Relaxed structures from a DFT study of these cases:
- bis(ethylbenzene)molybdenum adsorbed on a full inhibitor layer of acetic acid (bound by AcOH → C2H3O2* + ½ H2; 5.6 per nm²) on bare TiN(100)
- the reaction [C2H3O2]* + Mo(PhEt)2 → [C2H3O2]Mo(PhEt)* + PhEt (Mo(PhEt)2 = bis(ethylbenzene)molybdenum) at a full inhibitor layer of acetic acid (bound by AcOH → C2H3O2* + ½ H2; 5.6 per nm²) on bare TiN(100)
- the reaction Mo(PhEt)2 → Mo(PhEt)* + PhEt* (Mo(PhEt)2 = bis(ethylbenzene)molybdenum) at a full inhibitor layer of acetic acid (bound by AcOH → C2H3O2* + ½ H2; 5.6 per nm²) on bare TiN(100)
- bis(ethylbenzene)molybdenum adsorbed on a full inhibitor layer of acetic acid (bound by AcOH → C2H3O2* + ½ H2; 5.6 per nm²), less one molecule per cell, on bare TiN(100)
- the reaction Mo(PhEt)2 → Mo(PhEt)* + PhEt* (Mo(PhEt)2 = bis(ethylbenzene)molybdenum) at a full inhibitor layer of acetic acid (bound by AcOH → C2H3O2* + ½ H2; 5.6 per nm²), less one molecule per cell, on bare TiN(100)
- the reaction [C2H3O2]* + Mo(PhEt)2 → [C2H3O2]Mo(PhEt)* + PhEt (Mo(PhEt)2 = bis(ethylbenzene)molybdenum) at a full inhibitor layer of acetic acid (bound by AcOH → C2H3O2* + ½ H2; 5.6 per nm²), less one molecule per cell, on bare TiN(100)

They can include metastable forms and reference structures, such as a clean host or a free molecule. Learned potentials proposed many of the starting structures, and made any amorphous part.

A slab (C34H47MoN80O18Ti80), relaxed in r2SCAN+rVV10 with the first 80 atoms held:
260
Lattice="13.3585 0 0 0 13.3585 0 0 0 30" pbc="T T F"
N 0 0 6
N 6.679 0 6
Ti 4.676 0.668 6
Ti 11.355 0.668 6
N 2.672 1.336 6
N 9.351 1.336 6
Ti 0.668 2.004 6
Ti 7.347 2.004 6
N 5.343 2.672 6
N 12.023 2.672 6
Ti 3.34 3.34 6
Ti 10.019 3.34 6
N 1.336 4.008 6
N 8.015 4.008 6
Ti 6.011 4.676 6
Ti 12.691 4.676 6
N 4.008 5.343 6
N 10.687 5.343 6
Ti 2.004 6.011 6
Ti 8.683 6.011 6
N 0 6.679 6
N 6.679 6.679 6
Ti 4.676 7.347 6
Ti 11.355 7.347 6
N 2.672 8.015 6
N 9.351 8.015 6
Ti 0.668 8.683 6
Ti 7.347 8.683 6
N 5.343 9.351 6
N 12.023 9.351 6
Ti 3.34 10.019 6
Ti 10.019 10.019 6
N 1.336 10.687 6
N 8.015 10.687 6
Ti 6.011 11.355 6
Ti 12.691 11.355 6
N 4.008 12.023 6
N 10.687 12.023 6
Ti 2.004 12.691 6
Ti 8.683 12.691 6
Ti 0 0 8.112
Ti 6.679 0 8.112
N 4.676 0.668 8.112
N 11.355 0.668 8.112
Ti 2.672 1.336 8.112
Ti 9.351 1.336 8.112
N 0.668 2.004 8.112
N 7.347 2.004 8.112
Ti 5.343 2.672 8.112
Ti 12.023 2.672 8.112
N 3.34 3.34 8.112
N 10.019 3.34 8.112
Ti 1.336 4.008 8.112
Ti 8.015 4.008 8.112
N 6.011 4.676 8.112
N 12.691 4.676 8.112
Ti 4.008 5.343 8.112
Ti 10.687 5.343 8.112
N 2.004 6.011 8.112
N 8.683 6.011 8.112
Ti 0 6.679 8.112
Ti 6.679 6.679 8.112
N 4.676 7.347 8.112
N 11.355 7.347 8.112
Ti 2.672 8.015 8.112
Ti 9.351 8.015 8.112
N 0.668 8.683 8.112
N 7.347 8.683 8.112
Ti 5.343 9.351 8.112
Ti 12.023 9.351 8.112
N 3.34 10.019 8.112
N 10.019 10.019 8.112
Ti 1.336 10.687 8.112
Ti 8.015 10.687 8.112
N 6.011 11.355 8.112
N 12.691 11.355 8.112
Ti 4.008 12.023 8.112
Ti 10.687 12.023 8.112
N 2.004 12.691 8.112
N 8.683 12.691 8.112
N 0.005 0.001 10.243
Ti 4.678 0.675 10.222
Ti 0.667 2.01 10.225
Ti 7.353 1.998 10.225
N 5.346 2.674 10.247
Ti 3.339 3.347 10.222
Ti 10.018 3.34 10.248
N 8.014 4.005 10.249
Ti 6.009 4.681 10.206
Ti 12.692 4.679 10.245
Ti 2 6.011 10.226
Ti 8.68 6.008 10.222
N 6.673 6.683 10.249
Ti 11.361 7.337 10.218
Ti 4.662 7.36 10.223
N 9.348 8.008 10.249
Ti 0.674 8.682 10.224
Ti 7.339 8.679 10.22
N 12.022 9.346 10.236
Ti 3.344 10.025 10.237
Ti 10.007 10.01 10.214
N 1.343 10.69 10.25
Ti 6.01 11.357 10.217
Ti 12.696 11.351 10.205
N 10.684 12.014 10.25
Ti 2.017 12.702 10.22
Ti 8.68 12.687 10.241
N 6.681 0 10.251
Ti 11.358 0.653 10.289
N 2.674 1.346 10.25
N 9.36 1.329 10.274
N 12.017 2.665 10.28
N 1.334 4.01 10.259
N 10.686 5.341 10.255
N 4.005 5.351 10.25
N 0.003 6.678 10.259
N 2.668 8.02 10.258
N 5.341 9.356 10.256
N 8.011 10.684 10.251
N 4.01 12.028 10.256
N 6.001 4.686 12.232
N 12.697 11.347 12.225
N 6.009 11.358 12.249
N 4.671 0.707 12.288
N 0.656 1.995 12.298
N 7.359 1.982 12.298
Ti 5.35 2.679 12.346
Ti 12.023 2.682 12.338
N 10.005 3.349 12.336
N 3.367 3.363 12.299
Ti 7.997 4.016 12.341
N 2.016 5.993 12.29
N 8.648 6 12.293
N 4.656 7.382 12.283
N 11.377 7.359 12.282
N 0.659 8.713 12.299
N 7.351 8.652 12.288
Ti 12.03 9.337 12.309
N 9.991 9.996 12.295
Ti 1.338 10.697 12.339
Ti 10.678 11.948 12.327
N 2.031 12.718 12.299
Ti 0.044 13.34 12.314
N 11.378 0.633 12.415
Ti 9.352 1.309 12.352
Ti 2.679 1.371 12.358
Ti 1.339 4.001 12.374
N 12.687 4.668 12.39
Ti 4.011 5.35 12.354
Ti 10.681 5.366 12.359
Ti 0.011 6.677 12.376
Ti 6.666 6.68 12.353
Ti 2.657 8.039 12.376
Ti 9.337 8.008 12.35
Ti 5.34 9.364 12.367
N 3.341 10.032 12.37
Ti 8.006 10.68 12.36
Ti 4.011 12.048 12.364
N 8.678 12.67 12.377
Ti 6.677 13.353 12.353
O 2.569 1.693 14.41
H 8.698 2.167 14.369
O 5.631 2.855 14.396
O 1.542 3.697 14.405
O 7.598 3.944 14.37
O 4.304 5.567 14.384
O 10.52 5.729 14.375
O 6.304 6.593 14.382
O 0.332 6.841 14.392
O 9.483 7.721 14.39
O 2.34 7.854 14.393
O 5.699 9.508 14.397
O 11.863 9.61 14.35
O 7.725 10.487 14.387
O 1.202 11.11 14.388
O 11.03 11.686 14.394
O 4.319 12.292 14.407
O 0.112 13.072 14.386
O 6.354 13.249 14.384
Mo 11.314 0.609 14.637
H 10.738 3.645 14.68
C 5.244 6.201 14.946
C 0.848 12.169 14.946
C 9.535 1.839 14.974
C 2.144 2.742 14.973
C 6.617 3.404 14.962
C 10.022 6.732 14.96
C 1.355 7.309 14.97
C 6.74 9.94 14.964
C 11.455 10.615 14.965
C 5.301 12.857 14.965
C 10.669 2.689 15.172
H 8.585 13.311 15.503
C 9.415 0.619 15.706
C 11.694 2.287 16.07
H 2.425 12.766 16.126
H 12.58 2.905 16.173
C 1.392 12.454 16.304
C 2.424 2.903 16.442
C 5.061 6.551 16.395
H 4.515 7.498 16.415
C 5.205 13.117 16.443
H 3.41 3.371 16.517
C 6.679 3.378 16.463
C 10.12 6.74 16.457
C 1.425 7.166 16.46
C 6.843 9.773 16.455
C 11.435 10.542 16.462
H 4.65 0.694 16.565
H 7.402 8.851 16.634
C 10.374 0.337 16.714
H 7.337 2.551 16.749
H 1.906 6.207 16.673
H 11.177 6.832 16.719
H 7.127 4.297 16.838
H 9.771 5.783 16.85
H 11.887 9.607 16.785
H 10.397 10.584 16.8
H 0.855 13.259 16.79
C 11.51 1.148 16.908
H 2.46 1.938 16.946
H 5.697 3.212 16.9
H 1.696 3.567 16.905
H 4.459 5.801 16.906
H 6.021 6.691 16.888
H 0.43 7.14 16.9
H 9.56 7.566 16.888
H 2.029 7.958 16.899
H 5.858 9.678 16.908
H 7.399 10.601 16.894
H 11.963 11.393 16.894
H 1.415 11.551 16.913
H 4.655 12.321 16.944
H 6.194 13.245 16.879
H 10.279 12.791 17.301
H 0.022 1.372 17.915
C 12.406 0.904 18.087
H 0.449 9.671 18.183
H 12.583 13.191 18.231
H 11.626 4.91 18.611
H 0.41 3.724 18.975
C 12.478 5.439 19.022
C 0.323 4.777 19.217
H 11.42 7.3 19.195
C 0.776 9.835 19.211
H 11.583 2.545 19.251
C 12.365 6.788 19.347
H 1.842 9.601 19.257
C 11.785 1.479 19.363
H 0.654 10.895 19.446
H 10.836 0.986 19.582
C 1.413 5.471 19.732
H 2.357 4.96 19.888
C 0.09 7.496 19.864
C 1.296 6.817 20.049
H 12.447 1.346 20.221
C 13.337 8.962 20.182
H 12.284 9.256 20.156
H 2.152 7.351 20.451
H 0.33 9.144 21.202

A slab (C34H47MoN80O18Ti80), relaxed in r2SCAN+rVV10 with the first 80 atoms held:
260
Lattice="13.3585 0 0 0 13.3585 0 0 0 30" pbc="T T F"
N 0 0 6
N 6.679 0 6
Ti 4.676 0.668 6
Ti 11.355 0.668 6
N 2.672 1.336 6
N 9.351 1.336 6
Ti 0.668 2.004 6
Ti 7.347 2.004 6
N 5.343 2.672 6
N 12.023 2.672 6
Ti 3.34 3.34 6
Ti 10.019 3.34 6
N 1.336 4.008 6
N 8.015 4.008 6
Ti 6.011 4.676 6
Ti 12.691 4.676 6
N 4.008 5.343 6
N 10.687 5.343 6
Ti 2.004 6.011 6
Ti 8.683 6.011 6
N 0 6.679 6
N 6.679 6.679 6
Ti 4.676 7.347 6
Ti 11.355 7.347 6
N 2.672 8.015 6
N 9.351 8.015 6
Ti 0.668 8.683 6
Ti 7.347 8.683 6
N 5.343 9.351 6
N 12.023 9.351 6
Ti 3.34 10.019 6
Ti 10.019 10.019 6
N 1.336 10.687 6
N 8.015 10.687 6
Ti 6.011 11.355 6
Ti 12.691 11.355 6
N 4.008 12.023 6
N 10.687 12.023 6
Ti 2.004 12.691 6
Ti 8.683 12.691 6
Ti 0 0 8.112
Ti 6.679 0 8.112
N 4.676 0.668 8.112
N 11.355 0.668 8.112
Ti 2.672 1.336 8.112
Ti 9.351 1.336 8.112
N 0.668 2.004 8.112
N 7.347 2.004 8.112
Ti 5.343 2.672 8.112
Ti 12.023 2.672 8.112
N 3.34 3.34 8.112
N 10.019 3.34 8.112
Ti 1.336 4.008 8.112
Ti 8.015 4.008 8.112
N 6.011 4.676 8.112
N 12.691 4.676 8.112
Ti 4.008 5.343 8.112
Ti 10.687 5.343 8.112
N 2.004 6.011 8.112
N 8.683 6.011 8.112
Ti 0 6.679 8.112
Ti 6.679 6.679 8.112
N 4.676 7.347 8.112
N 11.355 7.347 8.112
Ti 2.672 8.015 8.112
Ti 9.351 8.015 8.112
N 0.668 8.683 8.112
N 7.347 8.683 8.112
Ti 5.343 9.351 8.112
Ti 12.023 9.351 8.112
N 3.34 10.019 8.112
N 10.019 10.019 8.112
Ti 1.336 10.687 8.112
Ti 8.015 10.687 8.112
N 6.011 11.355 8.112
N 12.691 11.355 8.112
Ti 4.008 12.023 8.112
Ti 10.687 12.023 8.112
N 2.004 12.691 8.112
N 8.683 12.691 8.112
N 0.004 0.001 10.239
Ti 4.68 0.673 10.221
N 2.675 1.346 10.249
Ti 0.667 2.013 10.218
Ti 7.35 1.996 10.223
N 5.347 2.673 10.247
Ti 3.342 3.348 10.221
Ti 10.017 3.346 10.236
N 8.014 4.003 10.249
Ti 6.012 4.679 10.207
Ti 12.693 4.682 10.244
Ti 2.001 6.013 10.225
Ti 8.68 6.007 10.226
Ti 11.36 7.339 10.217
Ti 4.663 7.359 10.226
Ti 0.673 8.683 10.225
Ti 7.34 8.679 10.222
N 12.021 9.347 10.239
Ti 3.343 10.024 10.237
Ti 10.006 10.012 10.216
Ti 6.01 11.357 10.218
Ti 12.694 11.352 10.208
Ti 2.015 12.702 10.217
Ti 8.676 12.682 10.239
Ti 11.358 0.653 10.289
N 9.36 1.328 10.279
N 12.018 2.666 10.28
N 1.335 4.011 10.255
N 10.686 5.343 10.254
N 4.007 5.351 10.25
N 0.003 6.679 10.258
N 6.673 6.682 10.252
N 2.668 8.021 10.259
N 9.348 8.008 10.252
N 5.341 9.355 10.257
N 1.342 10.69 10.252
N 8.009 10.682 10.251
N 4.01 12.027 10.253
N 10.683 12.015 10.25
N 6.679 13.357 10.256
N 6.006 4.681 12.236
N 12.695 11.352 12.228
N 4.67 0.706 12.286
Ti 9.344 1.307 12.338
N 0.659 1.998 12.288
N 7.366 1.974 12.311
Ti 5.354 2.677 12.347
Ti 12.027 2.685 12.343
N 3.369 3.363 12.296
N 10.006 3.353 12.311
Ti 7.997 4.002 12.342
N 2.016 5.996 12.291
N 8.648 5.995 12.295
N 4.657 7.38 12.287
N 11.377 7.36 12.285
N 7.35 8.648 12.286
N 0.657 8.716 12.3
Ti 12.025 9.342 12.316
N 9.988 9.997 12.301
Ti 1.336 10.702 12.343
N 6.007 11.357 12.25
Ti 10.666 11.946 12.326
N 2.03 12.72 12.295
Ti 0.051 13.345 12.304
N 11.369 0.636 12.416
Ti 2.682 1.373 12.354
Ti 1.338 4.004 12.365
N 12.689 4.67 12.39
Ti 4.011 5.347 12.35
Ti 10.686 5.366 12.358
Ti 0.011 6.68 12.374
Ti 6.669 6.673 12.355
Ti 2.657 8.037 12.375
Ti 9.342 8.009 12.357
Ti 5.337 9.363 12.369
N 3.34 10.032 12.37
Ti 8.003 10.678 12.362
Ti 4.005 12.045 12.36
N 8.675 12.67 12.381
Ti 6.675 13.35 12.368
O 11.864 9.666 14.329
O 2.571 1.706 14.401
O 5.635 2.851 14.39
O 1.546 3.712 14.394
O 7.632 3.882 14.379
O 4.296 5.567 14.382
O 10.496 5.694 14.379
O 6.305 6.578 14.393
O 0.318 6.855 14.393
O 9.456 7.687 14.394
O 2.325 7.875 14.404
O 5.705 9.496 14.399
O 7.73 10.475 14.378
O 1.21 11.143 14.406
O 11.026 11.747 14.421
O 4.286 12.275 14.384
O 0.105 13.094 14.372
O 6.317 13.241 14.406
H 9.924 3.507 14.53
Mo 11.357 0.777 14.604
C 5.225 6.216 14.943
C 2.17 2.769 14.959
C 6.635 3.368 14.963
C 9.908 6.651 14.96
C 1.317 7.367 14.974
C 6.76 9.908 14.959
C 11.526 10.692 14.959
C 0.82 12.193 14.958
C 5.254 12.84 14.967
H 8.465 1.597 15.203
C 10.329 2.734 15.151
H 12.299 3.662 15.23
C 9.497 1.653 15.531
C 11.689 2.82 15.541
H 8.336 12.74 16.07
H 4.528 7.623 16.318
H 2.146 13.126 16.259
C 10.01 0.641 16.384
C 12.201 1.807 16.389
C 2.513 2.955 16.407
H 3.503 3.42 16.429
C 9.683 6.518 16.439
C 4.999 6.637 16.368
C 6.902 9.687 16.437
C 11.718 10.613 16.444
C 1.273 12.474 16.357
C 5.114 13.081 16.442
C 6.633 3.368 16.469
C 1.315 7.337 16.477
H 4.62 0.691 16.568
H 8.652 6.176 16.573
H 7.506 8.784 16.566
H 13.251 1.806 16.657
H 12.603 10.013 16.65
H 6.397 2.365 16.83
H 5.843 4.033 16.824
H 1.752 6.385 16.789
C 9.103 12.895 16.835
C 11.35 0.766 16.855
H 2.58 2.001 16.925
H 1.803 3.62 16.897
H 7.594 3.695 16.86
H 10.356 5.78 16.869
H 4.314 5.957 16.873
H 5.939 6.729 16.909
H 0.294 7.38 16.854
H 9.786 7.484 16.932
H 1.922 8.146 16.88
H 5.934 9.536 16.906
H 10.854 10.092 16.865
H 7.437 10.519 16.894
H 1.579 11.556 16.853
H 11.794 11.593 16.901
H 9.651 11.957 16.917
H 4.488 12.32 16.904
H 0.515 13.004 16.929
H 6.085 13.13 16.929
H 11.747 0.014 17.524
H 7.895 0.799 18.133
C 8.469 13.229 18.187
H 3.973 10.396 18.493
H 7.793 12.435 18.515
H 9.235 0.001 18.955
H 5.641 10.706 18.964
H 3.742 3.003 19.221
H 1.733 1.553 19.27
C 4.681 10.33 19.323
C 2.706 1.141 19.511
C 3.832 1.956 19.486
H 4.804 9.277 19.584
C 5.074 1.419 19.805
H 5.958 2.048 19.791
H 1.941 12.527 19.874
C 2.824 13.158 19.852
C 5.185 0.079 20.151
C 4.062 12.609 20.182
H 6.156 13.027 20.408
C 4.199 11.15 20.521
H 3.238 10.764 20.871
H 4.908 11.033 21.345

A slab (C26H37MoN80O18Ti80), relaxed in r2SCAN+rVV10 with the first 80 atoms held:
242
Lattice="13.3585 0 0 0 13.3585 0 0 0 30" pbc="T T F"
N 0 0 6
N 6.679 0 6
Ti 4.676 0.668 6
Ti 11.355 0.668 6
N 2.672 1.336 6
N 9.351 1.336 6
Ti 0.668 2.004 6
Ti 7.347 2.004 6
N 5.343 2.672 6
N 12.023 2.672 6
Ti 3.34 3.34 6
Ti 10.019 3.34 6
N 1.336 4.008 6
N 8.015 4.008 6
Ti 6.011 4.676 6
Ti 12.691 4.676 6
N 4.008 5.343 6
N 10.687 5.343 6
Ti 2.004 6.011 6
Ti 8.683 6.011 6
N 0 6.679 6
N 6.679 6.679 6
Ti 4.676 7.347 6
Ti 11.355 7.347 6
N 2.672 8.015 6
N 9.351 8.015 6
Ti 0.668 8.683 6
Ti 7.347 8.683 6
N 5.343 9.351 6
N 12.023 9.351 6
Ti 3.34 10.019 6
Ti 10.019 10.019 6
N 1.336 10.687 6
N 8.015 10.687 6
Ti 6.011 11.355 6
Ti 12.691 11.355 6
N 4.008 12.023 6
N 10.687 12.023 6
Ti 2.004 12.691 6
Ti 8.683 12.691 6
Ti 0 0 8.112
Ti 6.679 0 8.112
N 4.676 0.668 8.112
N 11.355 0.668 8.112
Ti 2.672 1.336 8.112
Ti 9.351 1.336 8.112
N 0.668 2.004 8.112
N 7.347 2.004 8.112
Ti 5.343 2.672 8.112
Ti 12.023 2.672 8.112
N 3.34 3.34 8.112
N 10.019 3.34 8.112
Ti 1.336 4.008 8.112
Ti 8.015 4.008 8.112
N 6.011 4.676 8.112
N 12.691 4.676 8.112
Ti 4.008 5.343 8.112
Ti 10.687 5.343 8.112
N 2.004 6.011 8.112
N 8.683 6.011 8.112
Ti 0 6.679 8.112
Ti 6.679 6.679 8.112
N 4.676 7.347 8.112
N 11.355 7.347 8.112
Ti 2.672 8.015 8.112
Ti 9.351 8.015 8.112
N 0.668 8.683 8.112
N 7.347 8.683 8.112
Ti 5.343 9.351 8.112
Ti 12.023 9.351 8.112
N 3.34 10.019 8.112
N 10.019 10.019 8.112
Ti 1.336 10.687 8.112
Ti 8.015 10.687 8.112
N 6.011 11.355 8.112
N 12.691 11.355 8.112
Ti 4.008 12.023 8.112
Ti 10.687 12.023 8.112
N 2.004 12.691 8.112
N 8.683 12.691 8.112
N 0.004 0.001 10.239
Ti 4.68 0.674 10.222
Ti 0.668 2.013 10.22
Ti 7.351 1.996 10.223
N 5.347 2.673 10.248
Ti 3.342 3.348 10.223
Ti 10.018 3.346 10.236
N 8.014 4.003 10.249
Ti 6.012 4.679 10.208
Ti 12.694 4.681 10.244
Ti 2.001 6.012 10.226
Ti 8.68 6.007 10.225
Ti 11.359 7.339 10.217
Ti 4.663 7.358 10.226
Ti 0.673 8.682 10.224
Ti 7.34 8.679 10.222
N 12.021 9.347 10.238
Ti 3.343 10.024 10.236
Ti 10.006 10.012 10.215
Ti 6.01 11.356 10.217
Ti 12.694 11.352 10.207
N 10.683 12.015 10.25
Ti 2.016 12.703 10.218
Ti 8.676 12.682 10.238
Ti 11.358 0.653 10.289
N 2.676 1.346 10.251
N 9.361 1.328 10.279
N 12.018 2.666 10.281
N 1.336 4.011 10.257
N 10.687 5.343 10.254
N 4.007 5.35 10.251
N 0.003 6.679 10.258
N 6.673 6.682 10.252
N 2.668 8.021 10.259
N 9.348 8.008 10.251
N 5.34 9.354 10.257
N 1.342 10.69 10.251
N 8.009 10.682 10.252
N 4.01 12.027 10.253
N 6.679 13.357 10.254
N 6.006 4.681 12.236
N 6.007 11.356 12.25
N 12.694 11.352 12.226
N 4.67 0.707 12.287
Ti 9.344 1.306 12.339
N 0.66 1.997 12.292
N 7.366 1.974 12.31
Ti 5.355 2.678 12.347
Ti 12.026 2.686 12.344
N 3.37 3.363 12.299
N 10.006 3.353 12.31
Ti 8 4.002 12.344
N 2.016 5.996 12.291
N 8.649 5.996 12.295
N 4.657 7.381 12.286
N 11.377 7.361 12.283
N 7.35 8.649 12.287
N 0.657 8.716 12.298
Ti 12.026 9.343 12.315
N 9.988 9.997 12.3
Ti 1.337 10.701 12.341
Ti 10.666 11.946 12.325
N 2.03 12.719 12.296
Ti 0.052 13.344 12.303
N 11.37 0.635 12.413
Ti 2.683 1.373 12.357
Ti 1.34 4.002 12.369
N 12.689 4.67 12.391
Ti 4.011 5.347 12.352
Ti 10.686 5.367 12.359
Ti 0.011 6.68 12.373
Ti 6.67 6.673 12.355
Ti 2.655 8.037 12.374
Ti 9.341 8.009 12.356
Ti 5.337 9.363 12.369
N 3.339 10.032 12.369
Ti 8.001 10.676 12.364
Ti 4.005 12.044 12.359
N 8.675 12.67 12.38
Ti 6.676 13.349 12.363
O 11.861 9.664 14.329
O 2.573 1.704 14.417
O 5.642 2.854 14.397
O 1.548 3.709 14.402
O 7.638 3.889 14.376
O 4.294 5.574 14.382
O 10.507 5.707 14.379
O 6.301 6.585 14.391
O 0.314 6.859 14.391
O 9.462 7.697 14.392
O 2.319 7.88 14.403
O 5.692 9.505 14.398
O 7.72 10.479 14.383
O 1.204 11.134 14.401
O 11.014 11.742 14.419
O 4.288 12.28 14.386
O 0.098 13.085 14.369
O 6.319 13.247 14.399
H 9.963 3.525 14.521
Mo 11.358 0.776 14.602
C 5.217 6.237 14.939
C 2.164 2.764 14.973
C 6.639 3.381 14.965
C 9.936 6.674 14.961
C 1.308 7.379 14.973
C 6.736 9.936 14.964
C 11.5 10.682 14.959
C 0.801 12.176 14.957
C 5.252 12.862 14.959
C 10.352 2.745 15.143
H 8.474 1.629 15.165
H 12.331 3.646 15.251
C 9.502 1.671 15.506
C 11.707 2.812 15.552
H 8.276 12.807 16.054
H 4.441 7.639 16.272
H 2.091 13.104 16.29
C 9.989 0.653 16.367
C 12.194 1.789 16.402
C 2.482 2.955 16.43
C 4.974 6.687 16.351
C 11.639 10.587 16.45
C 1.226 12.439 16.367
C 5.097 13.147 16.425
H 4.491 0.696 16.503
H 3.478 3.406 16.471
C 6.647 3.433 16.469
C 9.777 6.563 16.451
C 1.297 7.372 16.476
C 6.844 9.773 16.454
H 8.909 5.921 16.636
H 7.416 8.859 16.635
H 13.24 1.773 16.684
H 12.511 9.979 16.683
H 7.658 3.268 16.842
H 6.339 4.433 16.783
H 1.798 6.459 16.808
H 0.274 7.354 16.848
H 10.755 10.068 16.831
C 9.054 12.929 16.815
C 11.324 0.759 16.854
H 5.956 2.704 16.888
H 1.772 3.636 16.896
H 4.337 5.982 16.883
H 10.649 6.079 16.889
H 5.91 6.856 16.88
H 9.597 7.538 16.899
H 1.847 8.226 16.867
H 5.862 9.67 16.912
H 7.395 10.607 16.886
H 1.534 11.517 16.853
H 11.703 11.561 16.919
H 9.57 11.972 16.882
H 4.561 12.337 16.919
H 0.45 12.951 16.931
H 6.059 13.328 16.898
H 2.515 2.004 16.961
H 11.704 0.003 17.529
H 7.911 0.872 18.132
C 8.441 13.276 18.175
H 7.734 12.509 18.501
H 9.216 0.007 18.939
